Relaxed structures: Cs3InF4

In Cs3InF4, a fraction x of the Cs atoms was replaced by K. Every composition used one cell of 8 atoms with 3 of these sites, and the atoms and the lattice relaxed.

Cs3InF4 (R3m), relaxed in r2SCAN (VASP):
{"group": "R3m", "cell": {"a": 8.434, "c": 10.329}, "sites": [["Cs", "9b", 0.0012, 0.5006, 0.6691], ["F", "3a", 0, 0, 0.1709], ["F", "9b", 0.2127, 0.4253, 0.4614], ["In", "3a", 0, 0, 0.6661]]}

Cs3InF4 (R3m), relaxed in LDA (Quantum ESPRESSO):
{"group": "R3m", "cell": {"a": 8.151, "c": 9.893}, "sites": [["Cs", "9b", 0.0003, 0.5002, 0.6696], ["F", "3a", 0, 0, 0.1699], ["F", "9b", 0.2095, 0.4191, 0.4625], ["In", "3a", 0, 0, 0.6623]]}

Cs2KInF4 (Cm), relaxed in PBEsol (GPAW):
{"group": "Cm", "cell": {"a": 8.093, "b": 8.451, "c": 5.686, "beta": 90.38}, "sites": [["Cs", "4b", 0.0792, 0.2565, 0.8303], ["F", "2a", 0.318, 0, 0.9466], ["F", "2a", 0.3359, 0.5, 0.8393], ["F", "4b", 0.1335, 0.1781, 0.3316], ["In", "2a", 0.3347, 0, 0.3332], ["K", "2a", 0.3574, 0.5, 0.3284]]}

Cs2KInF4 (Cm), relaxed in LDA (Quantum ESPRESSO):
{"group": "Cm", "cell": {"a": 7.832, "b": 8.266, "c": 5.508, "beta": 90.26}, "sites": [["Cs", "4b", 0.4226, 0.2424, 0.168], ["F", "2a", 0.1638, 0, 0.1641], ["F", "2a", 0.186, 0.5, 0.0628], ["F", "4b", 0.3653, 0.3201, 0.6659], ["In", "2a", 0.1587, 0.5, 0.6667], ["K", "2a", 0.1443, 0, 0.6673]]}

Cs2KInF4 (Cm), relaxed in HSE06 (VASP):
{"group": "Cm", "cell": {"a": 8.27, "b": 8.645, "c": 5.783, "beta": 90.28}, "sites": [["Cs", "4b", 0.4195, 0.2441, 0.1694], ["F", "2a", 0.1644, 0, 0.1646], ["F", "2a", 0.182, 0.5, 0.0479], ["F", "4b", 0.3677, 0.3267, 0.6691], ["In", "2a", 0.1687, 0.5, 0.6674], ["K", "2a", 0.139, 0, 0.6717]]}

CsK2InF4 (Cm), relaxed in PBEsol (GPAW):
{"group": "Cm", "cell": {"a": 7.859, "b": 7.878, "c": 5.752, "beta": 91.93}, "sites": [["Cs", "2a", 0.1775, 0, 0.6588], ["F", "2a", 0.1538, 0.5, 0.0446], ["F", "2a", 0.1654, 0, 0.1622], ["F", "4b", 0.3684, 0.3089, 0.7018], ["In", "2a", 0.164, 0.5, 0.6575], ["K", "4b", 0.4155, 0.252, 0.1509]]}

CsK2InF4 (Cm), relaxed in HSE06 (VASP):
{"group": "Cm", "cell": {"a": 7.948, "b": 7.966, "c": 5.988, "beta": 91.64}, "sites": [["Cs", "2a", 0.1787, 0, 0.6585], ["F", "2a", 0.1397, 0.5, 0.0231], ["F", "2a", 0.1655, 0, 0.1661], ["F", "4b", 0.3686, 0.31, 0.7187], ["In", "2a", 0.1704, 0.5, 0.6554], ["K", "4b", 0.4186, 0.249, 0.1441]]}

K3InF4 (R3m), relaxed in PBEsol (GPAW):
{"group": "R3m", "cell": {"a": 7.665, "c": 9.175}, "sites": [["F", "3a", 0, 0, 0.1674], ["F", "9b", 0.2003, 0.4005, 0.4704], ["In", "3a", 0, 0, 0.6532], ["K", "9b", 0.0009, 0.5004, 0.6656]]}

K3InF4 (R3m), relaxed in HSE06 (VASP):
{"group": "R3m", "cell": {"a": 7.798, "c": 9.325}, "sites": [["F", "3a", 0, 0, 0.1677], ["F", "9b", 0.2026, 0.4053, 0.4697], ["In", "3a", 0, 0, 0.6549], ["K", "9b", 0.001, 0.5005, 0.6657]]}
